Relaxed structures from a DFT study of BH2OCH(CH2N(CH3)2)(CH3) adsorbed on Ni(111)

They can include metastable forms and reference structures, such as a clean host or a free molecule. Learned potentials proposed many of the starting structures, and made any amorphous part.

A slab (BC5H14NNi64O, net moment 38.9 μB), relaxed in rev-vdW-DF2 with the first 32 atoms held:
86
Lattice="9.8909 0 0 -4.9455 8.5658 0 0 0 25" pbc="T T F"
Ni 0 0 6
Ni 2.473 0 6
Ni 4.946 0 6
Ni 7.418 0 6
Ni -1.236 2.141 6
Ni 1.236 2.141 6
Ni 3.709 2.141 6
Ni 6.182 2.141 6
Ni -2.473 4.283 6
Ni 0 4.283 6
Ni 2.473 4.283 6
Ni 4.946 4.283 6
Ni -3.709 6.424 6
Ni -1.236 6.424 6
Ni 1.236 6.424 6
Ni 3.709 6.424 6
Ni 0 1.428 8.019
Ni 2.473 1.428 8.019
Ni 4.946 1.428 8.019
Ni 7.418 1.428 8.019
Ni -1.236 3.569 8.019
Ni 1.236 3.569 8.019
Ni 3.709 3.569 8.019
Ni 6.182 3.569 8.019
Ni -2.473 5.71 8.019
Ni 0 5.71 8.019
Ni 2.473 5.71 8.019
Ni 4.946 5.71 8.019
Ni -3.709 7.852 8.019
Ni -1.236 7.852 8.019
Ni 1.236 7.852 8.019
Ni 3.709 7.852 8.019
Ni 3.715 0.711 10.025
Ni 6.2 0.707 10.031
Ni 8.659 0.709 10.031
Ni 0.006 2.847 10.016
Ni 2.477 2.851 10.023
Ni 4.95 2.852 10.017
Ni 1.243 4.995 10.022
Ni 3.722 5.001 10.024
Ni -2.47 7.136 10.018
Ni 0.008 7.133 10.019
Ni 2.482 7.138 10.021
Ni 1.225 0.702 10.053
Ni 7.426 2.867 10.059
Ni -1.249 4.979 10.061
Ni 6.207 4.982 10.075
Ni 4.952 7.149 10.05
Ni 2.494 0 12.024
Ni 3.709 2.139 12.026
Ni -1.219 2.152 12.016
Ni 1.267 2.158 12.017
Ni 6.154 2.153 11.99
Ni 0.024 4.277 12.001
Ni 2.483 4.276 12.024
Ni 4.94 4.274 12.024
Ni -3.694 6.423 12.007
Ni -1.225 6.433 11.997
Ni 1.231 6.408 12.013
Ni 3.716 6.38 12.013
Ni -0.015 8.561 12.016
Ni 2.453 8.543 12.063
Ni 0.033 0.017 12.162
Ni -2.458 4.273 12.323
B 8.553 0.63 13.575
H 2.595 8.174 13.552
H 9.742 0.033 13.767
H 6.385 1.766 13.929
H -0.331 5.153 14.386
H -2.253 6.481 14.444
N -2.292 4.358 14.504
H -0.404 3.377 14.64
H 6.006 5.766 14.61
O 8.29 1.432 14.69
C 6.94 1.877 14.898
C -0.859 4.337 14.904
C -2.834 5.678 14.922
H 5.787 3.602 15.249
C 6.856 3.341 15.304
H 1.304 8.515 15.571
C 6.253 0.99 15.924
H -0.775 4.491 15.999
H -2.764 5.787 16.023
H 5.208 1.304 16.067
H 7.177 3.452 16.36
H 6.779 1.036 16.889

A slab (BC5H14NNi64O, net moment 39 μB), relaxed in rev-vdW-DF2 with the first 32 atoms held:
86
Lattice="9.8909 0 0 -4.9455 8.5658 0 0 0 25" pbc="T T F"
Ni 0 0 6
Ni 2.473 0 6
Ni 4.946 0 6
Ni 7.418 0 6
Ni -1.236 2.141 6
Ni 1.236 2.141 6
Ni 3.709 2.141 6
Ni 6.182 2.141 6
Ni -2.473 4.283 6
Ni 0 4.283 6
Ni 2.473 4.283 6
Ni 4.946 4.283 6
Ni -3.709 6.424 6
Ni -1.236 6.424 6
Ni 1.236 6.424 6
Ni 3.709 6.424 6
Ni 0 1.428 8.019
Ni 2.473 1.428 8.019
Ni 4.946 1.428 8.019
Ni 7.418 1.428 8.019
Ni -1.236 3.569 8.019
Ni 1.236 3.569 8.019
Ni 3.709 3.569 8.019
Ni 6.182 3.569 8.019
Ni -2.473 5.71 8.019
Ni 0 5.71 8.019
Ni 2.473 5.71 8.019
Ni 4.946 5.71 8.019
Ni -3.709 7.852 8.019
Ni -1.236 7.852 8.019
Ni 1.236 7.852 8.019
Ni 3.709 7.852 8.019
Ni 1.243 0.707 10.023
Ni 3.717 0.713 10.018
Ni 6.189 0.712 10.019
Ni 8.66 0.707 10.018
Ni 0.009 2.851 10.012
Ni 2.48 2.866 10.038
Ni 4.952 2.868 10.035
Ni 1.252 4.991 10.032
Ni 3.717 4.994 10.05
Ni -2.469 7.134 10.013
Ni 0.008 7.13 10.016
Ni 2.485 7.131 10.028
Ni 4.943 7.124 10.034
Ni 7.425 2.874 10.059
Ni -1.249 4.986 10.059
Ni 6.197 4.98 10.077
Ni 0.021 0.009 12.021
Ni 2.487 -0.001 12.023
Ni 7.419 0.014 12.016
Ni -1.211 2.116 11.996
Ni 1.245 2.117 12.011
Ni 3.718 2.1 12.003
Ni 6.199 2.109 12.001
Ni 0.011 4.273 11.988
Ni -1.225 6.436 12.009
Ni 1.208 6.442 11.999
Ni -3.669 6.455 11.993
Ni 0.007 8.56 12.023
Ni 2.454 4.247 12.116
Ni 4.992 4.25 12.087
Ni 3.711 6.468 12.087
Ni -2.427 4.269 12.283
B 3.621 5.096 13.56
H 3.513 6.411 13.712
H 2.538 4.471 13.845
O 4.85 4.615 14.096
H 6.539 2.342 14.391
H -0.905 2.566 14.447
H -0.192 4.207 14.406
H 4.105 2.006 14.533
N -2.312 4.161 14.493
H -1.547 6.107 14.736
C -0.992 3.59 14.845
H -3.323 6.005 14.823
C 6.558 3.229 15.053
C -2.39 5.506 15.108
C 5.144 3.778 15.226
C 4.153 2.646 15.433
H 3.145 3.029 15.641
H -0.869 3.564 15.947
H 6.89 2.89 16.056
H 5.119 4.459 16.098
H -2.32 5.432 16.213
H 4.471 2.023 16.283

A slab (BC5H14NNi64O, net moment 38.9 μB), relaxed in rev-vdW-DF2 with the first 32 atoms held:
86
Lattice="9.8909 0 0 -4.9455 8.5658 0 0 0 25" pbc="T T F"
Ni 0 0 6
Ni 2.473 0 6
Ni 4.946 0 6
Ni 7.418 0 6
Ni -1.236 2.141 6
Ni 1.236 2.141 6
Ni 3.709 2.141 6
Ni 6.182 2.141 6
Ni -2.473 4.283 6
Ni 0 4.283 6
Ni 2.473 4.283 6
Ni 4.946 4.283 6
Ni -3.709 6.424 6
Ni -1.236 6.424 6
Ni 1.236 6.424 6
Ni 3.709 6.424 6
Ni 0 1.428 8.019
Ni 2.473 1.428 8.019
Ni 4.946 1.428 8.019
Ni 7.418 1.428 8.019
Ni -1.236 3.569 8.019
Ni 1.236 3.569 8.019
Ni 3.709 3.569 8.019
Ni 6.182 3.569 8.019
Ni -2.473 5.71 8.019
Ni 0 5.71 8.019
Ni 2.473 5.71 8.019
Ni 4.946 5.71 8.019
Ni -3.709 7.852 8.019
Ni -1.236 7.852 8.019
Ni 1.236 7.852 8.019
Ni 3.709 7.852 8.019
Ni 1.24 0.717 10.042
Ni 3.714 0.709 10.025
Ni 6.193 0.707 10.027
Ni 8.664 0.72 10.04
Ni 0.007 2.848 10.033
Ni 2.471 2.845 10.032
Ni 7.433 2.847 10.038
Ni 4.951 2.853 10.02
Ni -1.232 4.992 10.023
Ni 1.24 4.99 10.014
Ni 6.19 4.993 10.021
Ni -2.476 7.139 10.023
Ni 0.007 7.136 10.022
Ni 3.715 5.012 10.055
Ni 2.501 7.126 10.067
Ni 4.931 7.125 10.065
Ni 0.015 0.004 12.032
Ni 3.736 2.134 12.012
Ni 6.175 2.136 12.023
Ni -2.475 4.294 12.021
Ni -0.002 4.327 12.004
Ni 2.479 4.283 11.982
Ni 4.966 4.274 11.998
Ni -3.698 6.428 12.017
Ni -1.237 6.43 12.024
Ni 1.225 6.426 12.003
Ni -2.443 8.547 12.024
Ni 0.007 8.562 12.028
Ni 2.46 8.556 12.018
Ni 8.637 2.146 12.1
Ni 1.28 2.151 12.108
Ni 3.708 6.412 12.321
B 0.014 1.591 13.576
H -1.168 2.436 13.602
H 1.148 2.364 13.662
H 8.045 0.092 14.268
H 3.665 4.038 14.376
H 5.263 4.832 14.533
H 1.67 5.299 14.502
N 3.603 6.157 14.505
H 1.684 7.066 14.705
O -0.002 0.901 14.774
C 4.214 4.856 14.867
H 5.398 7.179 14.859
C 2.2 6.136 14.98
C 8.771 0.062 15.112
C 4.368 7.197 15.243
H 4.176 4.71 15.965
H 2.172 6.005 16.08
H 7.751 1.631 16.188
H 4.397 6.906 16.314
C 8.118 0.61 16.369
H 2.321 8.549 16.672
H 8.844 0.639 17.195

A slab (BC5H14NNi64O, net moment 39 μB), relaxed in rev-vdW-DF2 with the first 32 atoms held:
86
Lattice="9.8909 0 0 -4.9455 8.5658 0 0 0 25" pbc="T T F"
Ni 0 0 6
Ni 2.473 0 6
Ni 4.946 0 6
Ni 7.418 0 6
Ni -1.236 2.141 6
Ni 1.236 2.141 6
Ni 3.709 2.141 6
Ni 6.182 2.141 6
Ni -2.473 4.283 6
Ni 0 4.283 6
Ni 2.473 4.283 6
Ni 4.946 4.283 6
Ni -3.709 6.424 6
Ni -1.236 6.424 6
Ni 1.236 6.424 6
Ni 3.709 6.424 6
Ni 0 1.428 8.019
Ni 2.473 1.428 8.019
Ni 4.946 1.428 8.019
Ni 7.418 1.428 8.019
Ni -1.236 3.569 8.019
Ni 1.236 3.569 8.019
Ni 3.709 3.569 8.019
Ni 6.182 3.569 8.019
Ni -2.473 5.71 8.019
Ni 0 5.71 8.019
Ni 2.473 5.71 8.019
Ni 4.946 5.71 8.019
Ni -3.709 7.852 8.019
Ni -1.236 7.852 8.019
Ni 1.236 7.852 8.019
Ni 3.709 7.852 8.019
Ni 1.242 0.704 10.018
Ni 3.714 0.708 10.024
Ni 6.188 0.706 10.013
Ni 2.478 2.854 10.024
Ni 4.954 2.859 10.018
Ni -1.23 4.992 10.02
Ni 1.244 4.989 10.023
Ni 3.716 5.004 10.035
Ni 6.189 5.001 10.034
Ni -2.479 7.127 10.043
Ni 0.007 7.133 10.027
Ni 2.492 7.127 10.041
Ni 4.949 7.133 10.032
Ni 8.662 0.72 10.061
Ni -0.011 2.836 10.066
Ni 7.442 2.84 10.063
Ni 0.022 0.008 12.028
Ni 2.505 0.011 12.016
Ni 7.393 0.003 11.998
Ni 1.263 2.133 12.008
Ni 3.718 2.134 12.025
Ni 6.171 2.127 11.999
Ni 4.953 4.237 12.004
Ni -2.451 4.278 11.998
Ni 0.014 4.284 12.011
Ni 2.469 4.266 12.018
Ni -1.21 6.42 12.025
Ni 1.224 6.416 12.026
Ni 0.003 8.559 12.025
Ni -3.673 6.424 12.107
Ni 3.686 6.42 12.107
Ni -1.218 2.121 12.281
H 6.105 6.265 13.646
B 4.945 7.059 13.568
H 3.856 6.221 13.655
H 7.374 0.367 14.204
H -1.825 4.127 14.435
N 8.612 2.074 14.459
H 6.689 2.984 14.492
H 0.401 3.328 14.633
H 0.773 1.585 14.741
O 5.051 7.865 14.695
C 7.706 3.178 14.864
C 8.018 0.801 14.997
C 0.057 2.364 15.033
H 2.49 6.735 15.291
C 3.999 8.295 15.573
H 7.342 1.066 15.832
H 7.683 3.264 15.97
H 0.003 2.433 16.138
C 3.153 7.127 16.077
H 9.489 0.158 16.43
H 3.807 6.315 16.423
H 2.529 7.453 16.922

A slab (BC5H14NNi64O, net moment 38.9 μB), relaxed in rev-vdW-DF2 with the first 32 atoms held:
86
Lattice="9.8909 0 0 -4.9455 8.5658 0 0 0 25" pbc="T T F"
Ni 0 0 6
Ni 2.473 0 6
Ni 4.946 0 6
Ni 7.418 0 6
Ni -1.236 2.141 6
Ni 1.236 2.141 6
Ni 3.709 2.141 6
Ni 6.182 2.141 6
Ni -2.473 4.283 6
Ni 0 4.283 6
Ni 2.473 4.283 6
Ni 4.946 4.283 6
Ni -3.709 6.424 6
Ni -1.236 6.424 6
Ni 1.236 6.424 6
Ni 3.709 6.424 6
Ni 0 1.428 8.019
Ni 2.473 1.428 8.019
Ni 4.946 1.428 8.019
Ni 7.418 1.428 8.019
Ni -1.236 3.569 8.019
Ni 1.236 3.569 8.019
Ni 3.709 3.569 8.019
Ni 6.182 3.569 8.019
Ni -2.473 5.71 8.019
Ni 0 5.71 8.019
Ni 2.473 5.71 8.019
Ni 4.946 5.71 8.019
Ni -3.709 7.852 8.019
Ni -1.236 7.852 8.019
Ni 1.236 7.852 8.019
Ni 3.709 7.852 8.019
Ni 1.243 0.705 10.023
Ni 6.184 0.706 10.019
Ni 8.661 0.708 10.025
Ni 0.01 2.855 10.029
Ni 7.423 2.858 10.019
Ni -1.229 5.003 10.028
Ni 1.24 4.993 10.022
Ni 3.715 4.995 10.014
Ni 6.192 5 10.027
Ni -2.465 7.134 10.033
Ni -0.009 7.135 10.037
Ni 2.475 7.135 10.025
Ni 4.966 7.128 10.045
Ni 3.713 0.727 10.073
Ni 2.498 2.837 10.069
Ni 4.936 2.84 10.06
Ni 2.463 0.004 12.032
Ni 4.977 0.009 12.014
Ni 9.875 0.013 12.021
Ni -1.225 2.132 12.026
Ni 1.236 2.13 12.02
Ni 6.207 2.127 12.002
Ni 7.431 4.236 12.002
Ni 0.018 4.266 12.023
Ni 2.471 4.291 12
Ni 4.945 4.28 11.983
Ni 1.256 6.425 12.024
Ni 3.694 6.429 12.014
Ni 2.482 8.562 12.028
Ni -1.203 6.419 12.091
Ni 6.151 6.413 12.107
Ni 3.724 2.15 12.327
H -1.272 6.095 13.584
B -2.462 6.957 13.565
H 6.3 6.17 13.653
H -0.606 8.464 14.257
H 3.732 4.513 14.379
N 3.818 2.395 14.506
H 5.741 3.275 14.513
H 2.143 3.7 14.534
H 5.746 1.507 14.71
O -2.441 7.638 14.767
H 2.031 1.356 14.854
C 3.191 3.689 14.869
C 5.22 2.43 14.987
C -1.329 8.486 15.104
C 3.061 1.345 15.24
H 3.227 3.835 15.967
H 5.242 2.558 16.087
H -0.293 6.923 16.171
H 3.028 1.631 16.311
C -0.669 7.939 16.357
H 5.123 0.006 16.66
H -1.393 7.901 17.184
